Relaxed structures: Fm-3m NbN(100) on Pm-3m TiIr3(100)

8 cells of NbN(100) on 5 of TiIr3(100), with [010] along [012]; the film is strained by −2.5% and −2.5% in the plane and +1.1% along its normal. The learned potential PET-MAD placed the film on the substrate, for up to three pairs of terminations. DFT then relaxed up to 6 Å on each side of the interface, with the rest of the substrate held and the rest of the film rigid, and the same atoms of each slab alone.

The interface (45 Ir, 48 N, 48 Nb and 15 Ti atoms), relaxed in r2SCAN+rVV10:
156
Lattice="3.8408 7.6816 0 -7.6816 3.8408 0 0 0 38.4" pbc="T T F"
Ir -1.916 1.917 7.477
Ir -5.757 5.758 7.477
Ir -1.916 5.758 7.477
Ir 1.925 5.758 7.477
Ir -1.916 9.598 7.477
Ti -7.678 3.84 7.582
Ti -3.837 3.84 7.582
Ti 0.003 3.84 7.582
Ti -3.837 7.681 7.582
Ti 0.004 7.681 7.582
Ir 0.003 1.917 9.373
Ir -5.76 3.84 9.374
Ir -1.919 3.84 9.374
Ir -3.838 5.758 9.373
Ir 0.003 5.758 9.373
Ir -5.76 7.681 9.374
Ir -1.919 7.681 9.374
Ir 1.922 7.681 9.374
Ir -3.838 9.599 9.373
Ir 0.003 9.599 9.373
Ir -1.921 1.919 11.296
Ir -5.762 5.76 11.296
Ir -1.921 5.76 11.296
Ir 1.919 5.76 11.296
Ir -1.921 9.601 11.296
Ti -3.843 3.841 11.357
Ti -0.002 3.841 11.357
Ti -3.843 7.682 11.357
Ti -0.002 7.682 11.357
Ti 3.838 7.682 11.357
Ir -0.003 1.927 13.222
Ir -5.762 3.839 13.208
Ir -1.929 3.838 13.222
Ir -3.826 5.763 13.237
Ir -0.001 5.761 13.208
Ir -5.76 7.664 13.237
Ir -1.924 7.697 13.236
Ir 1.927 7.683 13.222
Ir -3.858 9.598 13.236
Ir 0.001 9.593 13.222
Ti -3.867 3.82 15.097
Ti -7.657 3.861 15.094
Ti -0.022 3.865 15.096
Ti -3.84 7.681 15.105
Ti 0.019 7.655 15.095
Ir -1.922 1.921 15.17
Ir -5.751 5.666 15.195
Ir 1.826 5.748 15.195
Ir -1.827 5.772 15.195
Ir -1.934 9.695 15.195
Ir -0.003 1.992 16.99
Ir -1.994 3.84 16.992
Ir -3.804 5.771 16.95
Ir -5.752 7.643 16.95
Ir -1.932 7.718 16.951
Ir 1.994 7.682 16.988
Ir -0.002 9.525 16.991
Ir -3.879 9.591 16.951
Ir -5.762 3.844 17.36
Ir 0 5.758 17.359
Nb -0.082 0.872 19.24
Nb -3.758 2.933 19.247
Nb -0.891 3.743 19.244
Nb -4.877 5.811 19.249
Nb -1.987 6.628 19.244
Nb 0.889 7.748 19.243
Nb -2.803 9.519 19.247
Nb 1.986 4.86 19.251
N -5.763 3.823 19.566
N -0.001 5.745 19.566
N -1.918 1.903 19.786
N 0.978 2.88 19.788
N -2.903 4.806 19.79
N 2.892 6.688 19.789
N -3.839 7.666 19.755
N -0.981 8.608 19.79
N 0.01 0.941 21.649
N -3.843 2.862 21.647
N -0.965 3.833 21.648
N 0.954 7.661 21.648
N 1.922 4.784 21.672
N -4.809 5.743 21.671
N -1.911 6.699 21.672
N -2.884 9.592 21.67
Nb -1.915 1.901 21.933
Nb 0.952 2.868 21.94
Nb -2.89 4.788 21.939
Nb 2.876 6.71 21.94
Nb -3.834 7.662 21.932
Nb -0.968 8.626 21.939
Nb -5.754 3.821 21.96
Nb 0.009 5.741 21.96
Nb -0.024 0.953 23.899
Nb -3.847 2.867 23.894
Nb -0.95 3.809 23.898
Nb 1.911 4.787 23.912
Nb -4.783 5.744 23.909
Nb -1.946 6.717 23.91
Nb 0.976 7.668 23.896
Nb -2.873 9.57 23.908
N -1.937 1.912 24.205
N 0.972 2.852 24.201
N -5.777 3.83 24.172
N -2.864 4.774 24.202
N -0.018 5.754 24.172
N 2.891 6.7 24.201
N -3.859 7.673 24.202
N -0.945 8.621 24.202
N -0.001 0.944 26.293
Nb -1.921 1.904 26.293
N -3.842 2.865 26.293
Nb 0.959 2.865 26.293
Nb -5.762 3.825 26.293
N -0.961 3.825 26.293
Nb -2.881 4.785 26.293
N 1.92 4.785 26.293
N -4.802 5.745 26.293
Nb -0.001 5.745 26.293
N -1.921 6.705 26.293
Nb 2.88 6.705 26.293
Nb -3.842 7.666 26.293
N 0.959 7.666 26.293
Nb -0.961 8.626 26.293
N -2.881 9.586 26.293
N -1.921 1.901 28.471
N 0.959 2.861 28.471
N -5.762 3.821 28.471
N -2.881 4.782 28.471
N -0.001 5.742 28.471
N 2.88 6.702 28.471
N -3.842 7.662 28.471
N -0.961 8.622 28.471
Nb 0 0.941 28.691
Nb -3.841 2.862 28.691
Nb -0.961 3.822 28.691
Nb 1.92 4.782 28.691
Nb -4.801 5.742 28.691
Nb -1.921 6.703 28.691
Nb 0.96 7.663 28.691
Nb -2.881 9.583 28.691
Nb -1.91 1.896 30.624
Nb 0.97 2.856 30.624
Nb -5.751 3.816 30.624
Nb -2.87 4.776 30.624
Nb 0.01 5.737 30.624
Nb 2.891 6.697 30.624
Nb -3.831 7.657 30.624
Nb -0.95 8.617 30.624
N 0.011 0.936 30.923
N -3.83 2.857 30.923
N -0.949 3.817 30.923
N 1.931 4.777 30.923
N -4.79 5.737 30.923
N -1.91 6.698 30.923
N 0.971 7.658 30.923
N -2.87 9.578 30.923

The strained slab of Fm-3m NbN(100) alone (48 N and 48 Nb atoms), relaxed in r2SCAN+rVV10:
96
Lattice="3.8408 7.6816 0 -7.6816 3.8408 0 0 0 25.6" pbc="T T F"
N -1.912 1.908 7
N 0.987 2.859 7
N -5.753 3.829 7
N -2.854 4.78 7
N 0.008 5.749 7
N 2.907 6.7 7.001
N -3.833 7.67 7
N -0.934 8.62 7
Nb 0 0.952 7.384
Nb -3.841 2.873 7.384
Nb -0.925 3.815 7.384
Nb 1.92 4.793 7.384
Nb -4.766 5.736 7.384
Nb -1.921 6.713 7.384
Nb 0.995 7.656 7.384
Nb -2.845 9.576 7.384
Nb -1.836 1.869 9.324
Nb 0.909 2.897 9.323
Nb -5.677 3.789 9.323
Nb -2.932 4.817 9.323
Nb 0.084 5.709 9.323
Nb 2.829 6.738 9.323
Nb -3.757 7.63 9.323
Nb -1.012 8.658 9.323
N 0.085 0.909 9.509
N -3.756 2.829 9.509
N -1.012 3.857 9.509
N 2.005 4.75 9.509
N -4.853 5.777 9.509
N -1.835 6.67 9.509
N 0.908 7.698 9.509
N -2.933 9.618 9.509
N -1.838 1.87 11.586
N 0.91 2.897 11.586
N -5.679 3.79 11.586
N -2.931 4.817 11.586
N 0.082 5.711 11.586
N 2.831 6.738 11.586
N -3.758 7.631 11.586
N -1.01 8.658 11.586
Nb 0.093 0.906 11.793
Nb -3.748 2.826 11.793
Nb -1.02 3.862 11.794
Nb 2.014 4.747 11.793
Nb -4.861 5.782 11.794
Nb -1.827 6.667 11.793
Nb 0.9 7.703 11.794
Nb -2.941 9.623 11.794
N 0.012 0.935 13.912
Nb -1.908 1.896 13.912
N -3.828 2.856 13.912
Nb 0.973 2.856 13.912
Nb -5.749 3.816 13.912
N -0.948 3.816 13.912
Nb -2.868 4.776 13.912
N 1.933 4.776 13.912
N -4.788 5.736 13.912
Nb 0.012 5.736 13.912
N -1.908 6.697 13.912
Nb 2.893 6.697 13.912
Nb -3.828 7.657 13.912
N 0.973 7.657 13.912
Nb -0.948 8.617 13.912
N -2.868 9.577 13.912
N -1.908 1.892 16.089
N 0.973 2.852 16.089
N -5.749 3.813 16.089
N -2.868 4.773 16.089
N 0.013 5.733 16.089
N 2.893 6.693 16.089
N -3.828 7.653 16.089
N -0.948 8.614 16.089
Nb 0.013 0.932 16.309
Nb -3.828 2.853 16.309
Nb -0.947 3.813 16.309
Nb 1.933 4.773 16.309
Nb -4.788 5.734 16.309
Nb -1.907 6.694 16.309
Nb 0.973 7.654 16.309
Nb -2.868 9.574 16.309
Nb -1.897 1.887 18.242
Nb 0.984 2.847 18.242
Nb -5.738 3.807 18.242
Nb -2.857 4.768 18.242
Nb 0.024 5.728 18.242
Nb 2.904 6.688 18.242
Nb -3.817 7.648 18.242
Nb -0.937 8.608 18.242
N 0.024 0.928 18.542
N -3.817 2.848 18.542
N -0.936 3.808 18.542
N 1.945 4.768 18.542
N -4.777 5.729 18.542
N -1.896 6.689 18.542
N 0.984 7.649 18.542
N -2.856 9.569 18.542

The interface (45 Ir, 48 N, 48 Nb and 15 Ti atoms), relaxed in r2SCAN+rVV10:
156
Lattice="3.8408 7.6816 0 -7.6816 3.8408 0 0 0 38.4" pbc="T T F"
Ir -3.838 1.923 7.439
Ir 0.002 1.923 7.439
Ir -5.755 3.839 7.439
Ir -1.914 3.839 7.439
Ir -3.838 5.763 7.439
Ir 0.002 5.763 7.439
Ir -5.755 7.68 7.439
Ir -1.914 7.68 7.439
Ir 1.926 7.68 7.439
Ir -3.838 9.604 7.439
Ir -1.92 1.919 9.244
Ir -5.761 5.76 9.244
Ir -1.92 5.76 9.244
Ir 1.921 5.76 9.244
Ir -1.92 9.601 9.244
Ti -7.679 3.843 9.265
Ti -3.838 3.843 9.265
Ti 0.002 3.843 9.265
Ti -3.838 7.684 9.265
Ti 0.002 7.684 9.265
Ir -3.839 1.92 11.189
Ir 0.002 1.92 11.189
Ir -5.761 3.841 11.189
Ir -1.92 3.841 11.189
Ir 1.921 3.841 11.189
Ir -3.839 5.761 11.189
Ir 0.002 5.761 11.189
Ir -1.92 7.682 11.189
Ir 1.921 7.682 11.189
Ir -3.839 9.602 11.189
Ir -1.919 1.921 13.078
Ti -3.839 3.842 13.088
Ti 0.004 3.838 13.088
Ir -5.761 5.756 13.092
Ir -1.915 5.759 13.09
Ir 1.917 5.763 13.092
Ti -3.84 7.681 13.074
Ti -0.001 7.683 13.088
Ti 3.84 7.679 13.088
Ir -1.918 9.607 13.091
Ir -3.817 1.919 15.038
Ir -0.022 1.92 15.04
Ir -1.92 3.817 15.037
Ir -3.842 5.779 15.041
Ir -0.001 5.76 15.048
Ir -5.742 7.682 15.038
Ir -1.939 7.679 15.038
Ir 1.923 7.705 15.039
Ir -3.837 9.585 15.04
Ir -5.761 3.842 15.051
Ti 0.04 3.813 16.796
Ti -3.816 3.88 16.8
Ti 3.816 7.645 16.806
Ti -0.041 7.7 16.796
Ir -5.741 5.746 16.929
Ir 1.906 5.741 16.917
Ir -1.903 5.776 16.926
Ir -1.936 9.617 16.923
Ti -3.835 7.68 16.993
Ir -1.924 1.925 17.074
Nb 1.849 4.798 19.21
Nb -4.8 5.693 19.236
Nb -1.839 6.735 19.241
Nb -2.891 9.675 19.226
Nb -0.002 1.073 19.343
Nb -3.848 2.772 19.328
Nb -1.077 3.842 19.327
Nb 1.066 7.682 19.327
N -3.85 7.684 19.471
N 0.952 2.935 19.775
N -5.763 3.838 19.831
N -2.949 4.775 19.769
N 0.022 5.75 19.804
N 2.905 6.711 19.784
N -0.972 8.629 19.775
N -1.928 1.92 19.916
N -1.913 6.707 21.606
N -1.014 3.863 21.68
N 0.921 7.689 21.688
N 0.019 0.961 21.75
N -3.847 2.878 21.81
N -4.852 5.79 21.809
N -2.918 9.61 21.799
Nb 0.87 2.893 21.941
N 1.931 4.801 21.904
Nb -0.018 5.762 21.944
Nb 2.853 6.792 21.942
Nb -3.789 7.653 21.919
Nb -1.912 1.905 22.005
Nb -5.759 3.831 21.979
Nb -2.91 4.836 21.954
Nb -0.996 8.622 21.955
Nb -1.988 6.742 23.833
Nb -0.894 3.844 23.91
Nb 1.006 7.648 23.916
Nb -0.088 1.001 24.035
Nb -2.793 9.588 24.046
Nb -3.936 2.909 24.073
Nb -4.72 5.716 24.056
N -3.906 7.727 24.138
N 1.017 2.842 24.175
N -5.861 3.905 24.227
N -2.791 4.768 24.225
Nb 1.797 4.85 24.175
N -0.122 5.834 24.231
N 2.933 6.688 24.183
N -0.902 8.564 24.227
N -2.003 1.974 24.256
N -0.013 0.965 26.344
Nb -1.934 1.925 26.344
N -3.854 2.885 26.344
Nb 0.947 2.885 26.344
Nb -5.775 3.846 26.344
N -0.974 3.845 26.344
Nb -2.894 4.806 26.344
N 1.907 4.806 26.344
N -4.814 5.766 26.344
Nb -0.013 5.766 26.344
N -1.934 6.726 26.344
Nb 2.867 6.726 26.344
Nb -3.854 7.686 26.344
N 0.947 7.686 26.344
Nb -0.974 8.646 26.344
N -2.894 9.607 26.344
N -1.934 1.922 28.522
N 0.947 2.882 28.522
N -5.774 3.842 28.522
N -2.894 4.802 28.522
N -0.013 5.762 28.522
N 2.867 6.723 28.522
N -3.854 7.683 28.522
N -0.974 8.643 28.522
Nb -0.013 0.962 28.742
Nb -3.854 2.882 28.742
Nb -0.973 3.843 28.742
Nb 1.907 4.803 28.742
Nb -4.814 5.763 28.742
Nb -1.933 6.723 28.742
Nb 0.947 7.683 28.742
Nb -2.894 9.604 28.742
Nb -1.923 1.917 30.674
Nb 0.958 2.877 30.674
Nb -5.764 3.837 30.674
Nb -2.883 4.797 30.674
Nb -0.002 5.757 30.674
Nb 2.878 6.718 30.674
Nb -3.843 7.678 30.674
Nb -0.963 8.638 30.674
N -0.002 0.957 30.974
N -3.842 2.877 30.974
N -0.962 3.838 30.974
N 1.919 4.798 30.974
N -4.803 5.758 30.974
N -1.922 6.718 30.974
N 0.959 7.678 30.974
N -2.882 9.599 30.974
